Relaxed point defects in InTl2AlP4 (I-4)

Each is one defect in a periodic cell, named by the atoms that it adds and removes. Nearby atoms may have rearranged, and its site needn't be the most stable one. Unless it was free, the lattice is the bulk crystal's, which may come from another functional.

One P vacancy (Al6In6P23Tl12, charge +3), relaxed in r2SCAN+rVV10:
47
Lattice="2.9188 -8.7564 -5.8227 2.9188 8.7564 -5.8227 8.7564 -2.9188 5.8227" pbc="T T T"
In 5.829 0.003 -11.615
Tl 5.886 -2.898 -8.693
Al 8.726 0.014 -8.733
P 7.399 1.406 -7.376
P 4.268 4.453 -7.355
P 7.421 -4.506 -7.291
P 4.27 -1.405 -7.337
P 10.076 -1.338 -7.34
In 8.782 -2.916 -5.863
Tl 5.865 0.012 -5.895
In 2.95 2.915 -5.858
In 8.732 2.902 -5.856
Tl 5.745 -5.858 -5.821
In 2.931 -2.902 -5.794
P 7.184 -7.371 -4.279
P 4.465 -4.238 -4.297
P 10.256 -4.245 -4.269
P 7.201 -1.595 -4.341
P 13.039 -1.581 -4.3
P 4.457 1.532 -4.329
P 10.299 1.622 -4.312
P 7.264 4.311 -4.34
P 4.469 7.414 -4.317
Al 5.543 3.251 -3.257
Tl 9.063 -0.293 -3.194
Tl 2.906 -5.825 -2.956
Tl 8.756 -5.853 -2.866
Al 5.871 -2.937 -2.908
Al 11.714 -2.941 -2.901
Tl 2.846 0.043 -2.918
Al 11.692 2.912 -2.889
Tl 8.731 5.889 -2.855
P 4.517 -1.49 -1.606
P 10.33 4.314 -1.551
P 10.342 -7.346 -1.498
P 7.17 -4.312 -1.518
P 10.374 -1.615 -1.462
P 1.292 1.53 -1.516
Tl 2.915 -2.878 -0.067
Tl 8.78 -8.752 -0.016
Tl 8.736 -2.993 0.008
In 5.578 -0.283 0.279
Tl 9.064 3.14 0.301
P 10.135 -4.508 1.539
P 7.424 -1.354 1.531
P 10.198 1.272 1.568
Al 8.729 0.026 2.951

One P vacancy (Al6In6P23Tl12, charge -3), loosely relaxed in r2SCAN+rVV10:
47
Lattice="2.9188 -8.7564 -5.8227 2.9188 8.7564 -5.8227 8.7564 -2.9188 5.8227" pbc="T T T"
Tl 5.865 -2.987 -8.731
Al 8.778 0.002 -8.696
Tl 5.818 2.885 -8.701
P 7.485 -4.522 -7.292
P 4.263 -1.376 -7.346
P 10.12 -1.408 -7.341
P 7.438 1.366 -7.297
P 4.282 4.476 -7.313
Tl 5.792 -5.809 -5.788
Tl 5.873 -0.1 -5.778
In 2.928 2.892 -5.795
In 2.953 8.681 -5.845
In 8.811 -2.953 -5.75
In 8.824 2.879 -5.74
Tl 5.941 5.712 -5.71
P 7.193 -7.407 -4.287
P 10.379 -4.276 -4.278
P 4.387 -4.235 -4.279
P 7.259 -1.639 -4.263
P 13.098 -1.639 -4.304
P 4.495 1.527 -4.271
P 10.406 1.538 -4.298
P 4.513 7.381 -4.276
P 7.229 4.04 -4.086
Tl 8.75 -5.786 -2.937
Al 5.819 -2.921 -2.913
Al 11.643 -2.885 -2.874
Tl 2.929 -0.078 -2.905
Tl 8.388 0.442 -2.754
Al 5.862 2.554 -2.596
P 10.373 -7.376 -1.565
P 10.308 -1.396 -1.618
P 10.344 4.3 -1.559
P 7.142 -4.294 -1.491
P 4.538 -1.554 -1.451
P 1.329 1.525 -1.545
In 5.819 0.526 -0.43
Tl 8.421 2.631 -0.31
Tl 8.748 -2.762 -0.087
Tl 8.819 -8.77 -0.021
In 11.647 -5.812 -0.022
P 7.293 -1.103 1.316
P 10.101 -4.439 1.455
P 10.153 1.375 1.479
Tl 5.929 -2.86 2.804
Al 8.786 0.015 2.835
Al 8.789 -5.793 2.883

One P vacancy (Al6In6P23Tl12, charge +1), relaxed in r2SCAN+rVV10:
47
Lattice="2.9188 -8.7564 -5.8227 2.9188 8.7564 -5.8227 8.7564 -2.9188 5.8227" pbc="T T T"
Tl 5.761 -2.929 -8.795
P 7.437 1.409 -7.371
P 7.402 -4.429 -7.294
P 4.248 -1.375 -7.336
P 10.094 -1.376 -7.342
P 4.277 4.485 -7.323
Tl 5.862 0.022 -5.878
Tl 5.795 -5.869 -5.807
In 2.941 -2.909 -5.782
In 8.82 -2.926 -5.779
In 2.92 2.965 -5.78
P 10.4 -4.366 -4.444
P 7.243 -7.351 -4.251
P 4.5 -4.222 -4.271
P 13.047 -1.572 -4.294
P 7.232 -1.535 -4.29
P 4.479 1.571 -4.289
P 10.343 1.649 -4.305
P 7.271 4.31 -4.31
P 4.457 7.421 -4.283
Al 5.634 3.203 -3.122
Al 11.674 -2.98 -2.981
Tl 8.983 -0.114 -3.031
Al 5.854 -8.748 -2.911
Tl 2.911 -5.807 -2.926
Tl 8.843 -5.736 -2.921
Al 5.889 -2.888 -2.876
Tl 2.886 0.052 -2.874
Al 11.675 2.98 -2.841
Tl 8.817 5.818 -2.812
P 10.359 -7.338 -1.507
P 7.205 -4.284 -1.501
P 10.406 -1.581 -1.477
P 4.582 -1.432 -1.53
P 1.278 1.5 -1.462
P 10.203 4.149 -1.421
Tl 8.272 2.373 -0.428
Tl 8.78 -8.754 -0.032
In 5.844 -5.83 -0.015
Tl 8.777 -2.929 0.033
Tl 2.944 -2.838 -0.02
In 11.585 5.745 0.024
In 5.831 -0.046 0.181
P 10.054 1.364 1.457
P 10.158 -4.494 1.563
P 7.439 -1.346 1.589
Al 8.812 0.039 2.948

One P vacancy (Al6In6P23Tl12, charge -1), loosely relaxed in r2SCAN+rVV10:
47
Lattice="2.9188 -8.7564 -5.8227 2.9188 8.7564 -5.8227 8.7564 -2.9188 5.8227" pbc="T T T"
Tl 5.847 -2.983 -8.745
P 4.204 -1.374 -7.384
P 4.323 4.526 -7.375
P 10.123 -1.412 -7.35
P 7.457 1.376 -7.348
Tl 5.87 -0.111 -5.887
Tl 5.831 -5.897 -5.796
In 8.809 -2.961 -5.811
In 2.932 -2.915 -5.796
P 4.432 1.554 -4.443
P 7.285 4.271 -4.374
P 10.368 -4.264 -4.316
P 4.503 -4.231 -4.29
P 7.282 -1.597 -4.342
P 13.08 -1.592 -4.293
P 10.317 1.559 -4.294
P 4.494 7.382 -4.28
P 7.258 -7.374 -4.216
Al 5.773 2.97 -3.186
Al 5.87 -8.771 -2.894
Tl 2.952 -5.837 -2.923
Tl 8.811 -5.729 -2.863
Al 5.908 -2.865 -2.934
Al 11.604 -2.822 -2.901
Tl 2.947 0.038 -2.91
Tl 8.111 0.623 -2.919
Tl 8.813 5.753 -2.83
P 10.174 -1.311 -1.692
P 10.369 -7.376 -1.505
P 7.206 -4.232 -1.495
P 4.693 -1.359 -1.511
P 4.596 4.166 -1.525
P 1.305 1.422 -1.421
P 10.161 4.042 -1.408
Tl 3.029 -2.818 -0.064
Tl 8.886 -2.822 -0.058
In 11.637 0.042 -0.105
Tl 8.769 -8.756 0.009
In 5.945 -5.854 -0.029
Tl 8.247 2.369 0.006
In 11.565 5.653 0.038
In 6.021 0.119 0.189
P 10.153 -4.466 1.533
P 7.456 -1.402 1.616
P 10.17 1.258 1.575
Al 8.727 -5.813 2.897
Al 8.827 -0.046 2.998

One P vacancy (Al6In6P23Tl12, charge -2, atomic moments summing to 0.6 μB), loosely relaxed in r2SCAN+rVV10:
47
Lattice="2.9188 -8.7564 -5.8227 2.9188 8.7564 -5.8227 8.7564 -2.9188 5.8227" pbc="T T T"
Tl 5.86 -3.001 -8.724
P 4.199 -1.372 -7.377
P 4.294 4.493 -7.363
P 10.123 -1.422 -7.329
P 7.459 1.37 -7.337
Tl 5.852 -0.102 -5.875
Tl 5.861 -5.903 -5.781
In 8.811 -2.959 -5.772
In 2.922 -2.918 -5.812
Tl 11.678 0.006 -5.794
P 4.43 1.563 -4.423
P 7.277 -7.436 -4.251
P 4.481 -4.251 -4.299
P 10.371 -4.265 -4.286
P 7.249 -1.603 -4.321
P 13.074 -1.604 -4.282
P 10.297 1.552 -4.259
P 7.285 4.261 -4.33
P 4.499 7.377 -4.257
Al 5.829 2.901 -3.121
Al 5.885 -8.776 -2.883
Tl 2.938 -5.849 -2.909
Tl 8.793 -5.772 -2.895
Al 5.867 -2.891 -2.928
Al 11.582 -2.817 -2.875
Tl 2.958 0 -2.904
Tl 8.031 0.634 -2.882
Tl 8.853 5.788 -2.846
P 10.154 -1.313 -1.679
P 10.364 -7.391 -1.508
P 7.197 -4.258 -1.51
P 4.635 -1.435 -1.494
P 4.632 4.152 -1.504
P 1.336 1.457 -1.447
P 10.276 4.133 -1.431
Tl 8.84 -2.815 -0.053
In 11.604 0.034 -0.079
Tl 8.339 2.495 -0.125
In 5.937 -5.85 -0.006
Tl 2.999 -2.865 -0.043
In 6.08 0.204 -0.019
In 11.63 5.707 0.041
P 10.147 -4.468 1.511
P 7.412 -1.347 1.564
P 10.15 1.299 1.567
Al 8.751 -5.813 2.891
Al 8.817 -0.044 2.964

One Al vacancy (Al5In6P24Tl12, charge -3), relaxed in r2SCAN+rVV10:
47
Lattice="2.9188 -8.7564 -5.8227 2.9188 8.7564 -5.8227 8.7564 -2.9188 5.8227" pbc="T T T"
Tl 5.827 2.908 -8.716
Tl 5.923 -2.972 -8.631
P 10.075 -1.416 -7.366
P 4.259 -1.379 -7.343
P 7.425 1.366 -7.33
P 4.242 4.459 -7.321
Tl 5.907 -5.727 -5.91
In 8.667 -2.97 -5.872
In 2.914 -2.906 -5.815
Tl 11.623 -0.007 -5.838
In 8.691 2.977 -5.766
In 2.926 8.729 -5.836
Tl 5.728 0.086 -5.732
In 2.986 2.863 -5.734
P 7.206 -7.431 -4.341
P 4.452 -4.251 -4.288
P 10.303 -4.252 -4.341
P 7.216 -1.575 -4.306
P 13.038 -1.6 -4.314
P 10.267 1.579 -4.288
P 4.473 7.408 -4.312
P 7.045 4.093 -4.193
P 4.644 1.786 -4.139
Tl 8.676 5.736 -3.052
Tl 8.737 -5.831 -2.959
Tl 2.999 0.114 -3.039
Al 5.838 -8.753 -2.918
Al 5.834 -2.883 -2.906
Al 11.663 -2.942 -2.908
Al 11.662 2.91 -2.89
Tl 8.678 0.038 -2.793
P 7.045 1.651 -1.655
P 4.645 4.172 -1.668
P 10.334 -7.375 -1.528
P 7.16 -4.297 -1.522
P 4.499 -1.494 -1.539
P 10.376 -1.532 -1.516
P 1.345 1.536 -1.512
P 10.312 4.284 -1.523
In 5.921 0.049 -0.057
Tl 8.69 2.786 -0.063
Tl 3.031 -2.974 0.03
Tl 8.763 -2.901 -0.008
P 10.124 -4.501 1.538
P 7.38 -1.329 1.536
P 10.162 1.345 1.544
Al 8.783 0.001 2.921

One Al vacancy (Al5In6P24Tl12, charge -2, atomic moments summing to 0.6 μB), loosely relaxed in r2SCAN+rVV10:
47
Lattice="2.9188 -8.7564 -5.8227 2.9188 8.7564 -5.8227 8.7564 -2.9188 5.8227" pbc="T T T"
Tl 5.92 -2.981 -8.688
Al 8.747 -0.005 -8.719
Tl 5.839 2.914 -8.72
P 10.085 -1.418 -7.362
P 4.268 -1.387 -7.342
P 7.42 1.371 -7.323
P 4.25 4.457 -7.32
Tl 5.898 -5.749 -5.894
In 8.706 -2.965 -5.858
Tl 11.637 -0.018 -5.84
In 2.989 2.855 -5.756
In 8.682 2.987 -5.768
In 2.928 8.733 -5.834
Tl 5.726 0.092 -5.748
P 7.188 -7.433 -4.315
P 10.302 -4.251 -4.312
P 4.457 -4.247 -4.294
P 7.203 -1.575 -4.318
P 13.051 -1.595 -4.308
P 10.277 1.594 -4.304
P 4.483 7.398 -4.312
P 7.047 4.085 -4.162
P 4.63 1.771 -4.129
Tl 8.679 5.751 -3.067
Tl 2.983 0.101 -3.041
Tl 8.732 -5.841 -2.943
Al 5.836 -2.886 -2.902
Al 11.674 -2.931 -2.914
Tl 8.686 0.054 -2.879
Al 11.667 2.912 -2.889
P 7.042 1.657 -1.602
P 4.659 4.152 -1.627
P 10.333 -7.376 -1.524
P 7.159 -4.299 -1.52
P 4.488 -1.502 -1.541
P 10.356 -1.522 -1.521
P 1.347 1.531 -1.517
P 10.321 4.301 -1.531
Tl 8.706 2.852 -0.057
In 11.67 -5.828 0.005
Tl 3.034 -2.986 0.03
Tl 8.76 -2.907 -0.016
In 5.867 0.043 -0.037
P 10.122 -4.503 1.532
P 7.385 -1.321 1.521
P 10.158 1.33 1.526
Al 8.775 0.001 2.923

One Tl vacancy (Al6In6P24Tl11, charge -3), relaxed in r2SCAN+rVV10:
47
Lattice="2.9188 -8.7564 -5.8227 2.9188 8.7564 -5.8227 8.7564 -2.9188 5.8227" pbc="T T T"
In 5.77 0.069 -11.507
Tl 5.842 -2.897 -8.744
Al 8.737 0.025 -8.654
P 7.298 1.529 -7.587
P 4.363 4.308 -7.58
P 7.413 -4.482 -7.341
P 4.226 -1.397 -7.326
P 10.122 -1.37 -7.314
Tl 5.941 0.086 -5.986
Tl 5.7 5.759 -5.964
In 8.689 2.819 -5.929
In 2.985 3.005 -5.928
In 8.753 -2.918 -5.831
Tl 5.74 -5.718 -5.692
In 3.006 -2.974 -5.704
Tl 11.779 -0.116 -5.666
P 4.472 1.59 -4.36
P 7.196 4.24 -4.371
P 7.198 -7.433 -4.294
P 10.288 -4.262 -4.289
P 7.193 -1.57 -4.333
P 10.315 1.628 -4.332
P 4.502 7.417 -4.31
P 4.299 -4.385 -4.064
P 13.231 -1.447 -4.043
Al 5.796 -2.94 -2.978
Al 11.731 -2.895 -2.962
Tl 8.783 0.001 -2.981
Tl 8.758 -5.874 -2.88
Tl 2.919 0.033 -2.925
Al 5.834 2.922 -2.941
Tl 8.713 5.813 -2.93
Al 11.694 2.899 -2.835
P 10.355 -7.385 -1.457
P 7.149 -4.294 -1.531
P 4.505 -1.543 -1.533
P 10.357 -1.54 -1.544
P 1.333 1.538 -1.467
P 7.175 1.532 -1.541
P 10.353 4.346 -1.502
Tl 8.763 -2.923 -0.025
In 5.821 0.004 0.002
Tl 8.768 2.928 -0.009
P 10.12 -4.502 1.533
P 7.381 -1.33 1.528
P 10.141 1.308 1.515
Al 8.761 -0.002 2.957

One In vacancy (Al6In5P24Tl12, charge -3), relaxed in r2SCAN+rVV10:
47
Lattice="2.9188 -8.7564 -5.8227 2.9188 8.7564 -5.8227 8.7564 -2.9188 5.8227" pbc="T T T"
Tl 5.948 -2.827 -8.845
Al 8.725 -0.093 -8.764
Tl 5.716 2.817 -8.813
P 4.244 -1.399 -7.366
P 10.119 -1.409 -7.353
P 7.434 1.368 -7.373
P 7.402 -4.477 -7.348
P 4.28 4.48 -7.34
Tl 5.693 -5.923 -5.945
In 8.775 -2.95 -5.837
Tl 5.825 -0.002 -5.849
In 8.737 2.905 -5.819
In 2.933 2.96 -5.809
Tl 11.74 -0.132 -5.728
Tl 5.765 5.961 -5.726
P 4.306 7.637 -4.454
P 13.204 -1.799 -4.443
P 7.165 -7.434 -4.32
P 4.443 -4.29 -4.29
P 10.335 -4.267 -4.305
P 7.216 -1.604 -4.305
P 4.459 1.578 -4.291
P 10.323 1.596 -4.306
P 7.221 4.275 -4.302
Tl 8.769 -5.883 -2.96
Al 5.812 -2.928 -2.908
Al 11.72 -2.858 -2.943
Tl 8.756 0.027 -2.925
Al 5.851 2.932 -2.912
Tl 2.799 0.089 -2.843
Al 11.622 2.968 -2.833
Tl 8.869 5.729 -2.82
P 10.332 -7.413 -1.515
P 7.17 -4.32 -1.539
P 4.48 -1.525 -1.541
P 10.346 -1.524 -1.517
P 7.185 1.563 -1.501
P 1.099 1.349 -1.377
P 10.586 4.494 -1.353
Tl 8.91 3.009 -0.097
In 11.672 -5.855 0.002
Tl 8.749 -2.917 0.008
In 5.828 0 0.003
P 10.125 -4.527 1.527
P 7.373 -1.321 1.536
P 10.139 1.354 1.543
Al 8.82 -0.043 2.958

One interstitial P atom (Al6In6P25Tl12, charge +1), loosely relaxed in r2SCAN+rVV10:
49
Lattice="2.9188 -8.7564 -5.8227 2.9188 8.7564 -5.8227 8.7564 -2.9188 5.8227" pbc="T T T"
In 5.836 -0.031 -11.537
Tl 5.891 -2.971 -8.68
Al 8.707 -0.072 -8.67
Tl 5.792 2.894 -8.724
P 4.331 -1.385 -7.355
P 4.244 4.49 -7.356
P 7.389 -4.573 -7.314
P 10.065 -1.456 -7.301
P 7.402 1.38 -7.333
In 2.997 -2.9 -5.852
In 8.783 -3.096 -5.813
Tl 5.843 0.001 -5.805
Tl 5.796 -5.849 -5.732
In 8.659 2.903 -5.747
P 7.226 -1.681 -4.357
P 4.375 1.594 -4.37
P 13.012 -1.563 -4.334
P 10.288 1.599 -4.32
P 7.128 4.269 -4.296
P 4.455 7.355 -4.275
P 7.145 -7.45 -4.209
P 10.407 -4.449 -4.199
P 4.432 -4.24 -4.245
P 10.884 -6.572 -3.801
Tl 8.774 -0.103 -3.03
Al 5.758 2.884 -2.967
Al 11.736 -2.939 -2.887
Al 5.775 -2.829 -2.875
Tl 2.951 -0.019 -2.893
Tl 8.332 -5.691 -2.735
P 10.435 -7.282 -1.661
P 7.147 1.454 -1.7
P 10.492 4.466 -1.712
P 10.332 -1.565 -1.564
P 4.572 -1.397 -1.442
P 1.398 1.441 -1.41
P 6.985 -4.126 -1.321
Tl 8.851 2.988 -0.558
Tl 8.75 -8.694 -0.106
Tl 2.946 -2.858 -0.071
In 11.611 0.034 -0.066
Tl 8.818 -2.899 0.041
In 5.971 0.185 0.151
P 10.212 -4.509 1.475
P 7.421 -1.342 1.546
P 10.048 1.399 1.608
Al 8.815 -5.834 2.83
Tl 5.767 -2.866 2.803
Al 8.843 -0.194 3.028

One interstitial P atom (Al6In6P25Tl12, charge +3), relaxed in r2SCAN+rVV10:
49
Lattice="2.9188 -8.7564 -5.8227 2.9188 8.7564 -5.8227 8.7564 -2.9188 5.8227" pbc="T T T"
Tl 5.857 -2.948 -8.666
P 7.345 1.366 -7.394
P 7.368 -4.538 -7.319
P 4.263 -1.413 -7.344
P 9.985 -1.334 -7.304
P 4.28 4.473 -7.306
In 8.726 -3.001 -5.861
Tl 5.737 -5.885 -5.806
In 2.92 -2.924 -5.827
In 14.544 -2.921 -5.774
Tl 5.798 0.007 -5.846
P 7.156 -1.649 -4.402
P 7.195 -7.417 -4.318
P 4.422 -4.268 -4.305
P 12.998 -1.592 -4.27
P 4.423 1.565 -4.34
P 4.418 7.383 -4.293
P 10.224 -4.226 -4.239
P 10.171 1.658 -4.179
P 7.323 4.189 -4.193
Al 5.789 -8.732 -2.946
Tl 8.7 -5.858 -2.916
Tl 2.884 -5.812 -2.93
Al 11.673 -2.958 -2.869
Al 5.825 -2.938 -2.949
Tl 8.755 -0.33 -2.946
Tl 2.885 0.027 -2.941
Al 5.723 2.892 -2.926
P 8.739 2.924 -2.887
P 7.185 -4.266 -1.552
P 4.565 -1.466 -1.592
P 7.305 1.602 -1.649
P 10.192 4.233 -1.62
P 10.304 -7.351 -1.522
P 10.384 -1.59 -1.458
P 1.268 1.473 -1.516
In 5.821 -5.848 -0.189
Tl 2.938 -2.773 -0.081
Tl 8.784 -8.803 -0.044
Tl 8.759 -2.974 0.018
In 5.828 0.032 0.006
In 11.673 0.031 -0.002
Tl 8.743 2.894 0.297
P 7.444 -1.262 1.444
P 10.159 -4.504 1.512
P 10.191 1.283 1.61
Al 8.857 -5.816 2.932
Tl 5.831 -2.605 2.891
Al 8.74 0.003 2.962

One interstitial P atom (Al6In6P25Tl12, charge -1), relaxed in r2SCAN+rVV10:
49
Lattice="2.9188 -8.7564 -5.8227 2.9188 8.7564 -5.8227 8.7564 -2.9188 5.8227" pbc="T T T"
Tl 5.722 -2.99 -8.947
Tl 5.929 2.805 -8.737
P 7.371 -4.374 -7.486
P 10.092 -1.299 -7.46
P 4.349 4.467 -7.446
P 7.423 1.306 -7.272
Tl 5.435 -0.354 -6.271
Tl 5.806 -5.753 -5.97
In 8.609 -2.736 -5.999
In 3.112 2.858 -5.941
In 8.711 2.91 -5.831
Tl 11.495 -0.055 -5.692
In 2.976 -3.01 -5.381
P 10.17 -4.112 -4.605
P 7.151 -7.371 -4.432
P 7.134 -1.496 -4.372
P 4.631 1.544 -4.44
P 7.214 4.31 -4.33
P 4.417 7.468 -4.322
P 13.014 -1.682 -4.232
P 10.246 1.643 -4.241
P 4.679 -4.314 -4.133
Tl 8.449 -5.52 -3.199
Al 5.816 -8.647 -2.957
Al 11.529 -3.056 -2.993
Al 5.812 2.95 -2.991
Tl 8.691 -0.028 -2.949
Tl 3.127 0.143 -2.882
Al 5.983 -2.845 -2.843
P 10.664 -6.645 -2.535
P 12.191 -5.104 -1.945
P 10.403 -1.539 -1.593
P 1.377 1.536 -1.619
P 7.134 1.564 -1.579
P 4.57 -1.512 -1.507
P 10.345 4.323 -1.54
P 7.199 -4.225 -1.4
P 10.787 -7.964 -0.825
Tl 8.717 2.916 -0.071
In 11.664 -11.605 -0.045
Tl 2.907 -2.859 -0.038
Tl 8.906 -2.885 0.011
In 5.881 0.045 0.014
P 10.193 1.208 1.233
P 7.417 -1.325 1.494
P 10.195 -4.402 1.653
Al 8.838 0.026 2.79
Al 8.784 -5.801 2.924
Tl 5.863 -2.895 2.877

One interstitial P atom (Al6In6P25Tl12, charge -3), loosely relaxed in r2SCAN+rVV10:
49
Lattice="2.9188 -8.7564 -5.8227 2.9188 8.7564 -5.8227 8.7564 -2.9188 5.8227" pbc="T T T"
Al 8.681 -0.098 -8.659
Tl 5.767 2.835 -8.75
Tl 6.156 -2.865 -8.103
P 10.032 -1.532 -7.395
P 4.049 -1.363 -7.382
P 4.184 4.427 -7.401
P 7.32 1.291 -7.333
In 8.738 2.837 -5.861
Tl 5.743 -0.184 -5.837
Tl 11.5 -0.072 -5.849
Tl 5.789 5.757 -5.844
Tl 5.78 -5.887 -5.698
In 8.657 -2.863 -5.745
In 2.872 8.557 -5.718
P 13.005 -1.634 -4.364
P 4.342 1.401 -4.401
P 7.166 4.157 -4.381
P 4.383 -4.255 -4.262
P 10.296 -4.176 -4.342
P 10.198 1.491 -4.294
P 4.472 7.31 -4.264
P 7.169 -1.566 -4.228
P 7.138 -7.452 -4.112
Al 5.636 2.889 -3.253
Tl 8.905 -5.877 -2.957
Al 11.599 2.85 -3
Al 5.859 -2.965 -2.913
Al 11.618 -2.865 -2.923
Tl 2.865 -0.063 -2.858
Tl 8.387 0.322 -2.488
P 10.398 4.467 -1.795
P 10.292 -1.48 -1.683
P 7.191 -4.354 -1.534
P 4.505 -1.595 -1.504
P 10.33 -7.463 -1.422
P 1.326 1.371 -1.334
P 6.341 2.124 -1.226
P 4.835 3.844 -1.227
Tl 8.505 3.382 -0.607
Tl 8.775 -2.831 -0.088
In 11.648 -0.12 -0.082
In 11.592 -5.806 0.027
In 5.642 0.016 0.091
P 7.919 -0.538 1.07
P 8.769 1.474 1.078
P 10.047 -4.485 1.533
P 10.694 1.081 1.951
Tl 5.98 -2.581 2.332
Al 8.949 -0.002 3.161

One interstitial P atom (Al6In6P25Tl12, charge +2, atomic moments summing to 0.5 μB), loosely relaxed in r2SCAN+rVV10:
49
Lattice="2.9188 -8.7564 -5.8227 2.9188 8.7564 -5.8227 8.7564 -2.9188 5.8227" pbc="T T T"
Tl 5.777 2.893 -8.787
Tl 5.877 -2.934 -8.665
P 7.357 1.367 -7.402
P 7.381 -4.53 -7.315
P 4.268 -1.414 -7.34
P 10.026 -1.303 -7.298
P 4.26 4.46 -7.34
In 8.771 -2.983 -5.888
Tl 5.746 -5.874 -5.805
Tl 5.834 -0.007 -5.849
Tl 11.618 0.082 -5.719
P 7.172 -1.673 -4.407
P 4.424 1.544 -4.357
P 7.199 -7.408 -4.309
P 4.411 -4.275 -4.298
P 13.018 -1.628 -4.327
P 4.453 7.378 -4.293
P 10.235 -4.227 -4.236
P 10.095 1.692 -4.154
P 7.285 4.21 -4.202
Al 5.833 -2.951 -2.956
Tl 2.88 0.01 -2.956
Al 5.81 -8.747 -2.934
Tl 8.742 -5.875 -2.897
Al 11.709 -2.954 -2.89
Tl 8.747 -0.299 -2.948
Al 5.698 2.892 -2.944
P 8.595 2.99 -2.826
P 7.187 -4.283 -1.556
P 4.573 -1.476 -1.595
P 7.279 1.614 -1.636
P 10.165 4.244 -1.601
P 10.316 -7.39 -1.513
P 10.396 -1.597 -1.485
P 1.29 1.466 -1.516
In 5.805 -5.837 -0.168
Tl 2.925 -2.8 -0.107
In 11.672 -5.857 -0.02
Tl 8.773 -2.977 -0.003
In 5.815 0.026 0.02
In 11.675 0.018 -0.016
In 11.646 5.784 0.019
Tl 8.781 2.9 0.314
P 7.477 -1.243 1.423
P 10.138 -4.528 1.512
P 10.222 1.277 1.618
Al 8.792 -5.82 2.932
Tl 5.858 -2.575 2.905
Al 8.763 0.004 2.965

One interstitial P atom (Al6In6P25Tl12, charge -2, atomic moments summing to 0.5 μB), relaxed in r2SCAN+rVV10:
49
Lattice="2.9188 -8.7564 -5.8227 2.9188 8.7564 -5.8227 8.7564 -2.9188 5.8227" pbc="T T T"
Al 8.687 -0.035 -8.617
Tl 5.858 -2.732 -8.458
P 4.273 4.493 -7.47
P 10.008 -1.466 -7.325
P 7.343 1.375 -7.292
P 7.414 -4.462 -7.225
P 4.143 -1.295 -7.221
Tl 5.836 -5.903 -5.786
Tl 11.473 -0.063 -5.767
Tl 5.792 5.771 -5.768
In 14.461 -3.101 -5.718
In 8.74 -2.933 -5.725
Tl 5.729 0.104 -5.66
In 8.618 2.948 -5.746
P 4.17 1.7 -4.384
P 10.281 -4.38 -4.332
P 4.465 -4.25 -4.284
P 7.08 -1.641 -4.309
P 12.979 -1.625 -4.3
P 10.18 1.591 -4.252
P 7.162 -7.485 -4.195
P 7.142 4.284 -4.203
P 4.435 7.387 -4.22
P 1.965 3.847 -3.499
Tl 2.926 -5.883 -2.992
Al 11.668 -3.057 -3.004
Al 5.581 3.008 -3.034
Tl 8.58 -0.012 -2.914
Al 11.574 2.936 -2.906
Tl 8.684 -5.843 -2.812
Al 5.768 -2.919 -2.829
Tl 2.832 0.017 -2.839
P 10.229 -1.739 -1.795
P 6.834 1.558 -1.725
P 10.253 4.419 -1.676
P 7.083 -4.254 -1.407
P 4.459 -1.541 -1.446
P 10.23 -7.405 -1.349
P 1.234 1.387 -1.283
In 11.654 -0.164 -0.506
Tl 8.432 3.133 -0.474
Tl 8.755 -2.866 0.025
In 5.792 0.044 0.045
In 11.614 -5.838 0.07
P 9.593 0.979 0.49
P 8.085 -0.518 1.094
P 10.045 -4.497 1.556
Tl 6.007 -2.475 2.465
Al 8.817 0.044 3.304

One interstitial Al atom (Al7In6P24Tl12, charge +3), relaxed in r2SCAN+rVV10:
49
Lattice="2.9188 -8.7564 -5.8227 2.9188 8.7564 -5.8227 8.7564 -2.9188 5.8227" pbc="T T T"
Tl 6.109 -2.927 -8.738
Al 8.754 -0.013 -8.711
Tl 5.811 2.945 -8.711
P 4.227 -1.442 -7.404
P 10.127 -1.408 -7.374
P 7.404 1.38 -7.37
P 7.455 -4.552 -7.287
P 4.25 4.493 -7.339
In 8.766 -2.924 -5.868
In 2.952 2.929 -5.864
Tl 5.777 -5.864 -5.808
In 14.58 -2.902 -5.802
Tl 11.567 -0.039 -5.753
In 8.703 2.923 -5.822
In 2.923 -2.916 -5.668
Tl 5.925 0.058 -5.745
P 4.506 7.453 -4.356
P 7.183 -7.47 -4.337
P 4.48 -4.278 -4.262
P 7.245 -1.634 -4.313
P 13.071 -1.543 -4.308
P 4.404 1.57 -4.303
P 10.28 1.63 -4.314
P 7.188 4.256 -4.305
P 10.342 -4.316 -4.237
Al 11.681 -5.839 -2.962
Tl 8.776 -0.009 -2.966
Tl 8.488 -5.829 -2.904
Al 5.834 -2.906 -2.897
Al 11.684 -2.815 -2.891
Tl 2.909 -0.017 -2.882
Al 5.834 2.894 -2.945
P 10.373 -7.306 -1.578
P 7.136 1.469 -1.582
P 10.376 4.354 -1.562
P 7.129 -4.249 -1.456
P 4.512 -1.522 -1.534
P 10.311 -1.503 -1.51
P 1.335 1.514 -1.508
Tl 8.746 2.92 -0.279
Tl 2.956 -2.915 -0.037
Tl 8.776 -2.908 0.005
In 5.846 -0.023 0.006
P 10.12 -4.469 1.543
P 7.38 -1.342 1.5
P 10.097 1.399 1.577
Tl 5.847 -2.934 2.836
Al 8.764 -5.828 2.908
Al 8.754 -0.083 2.927
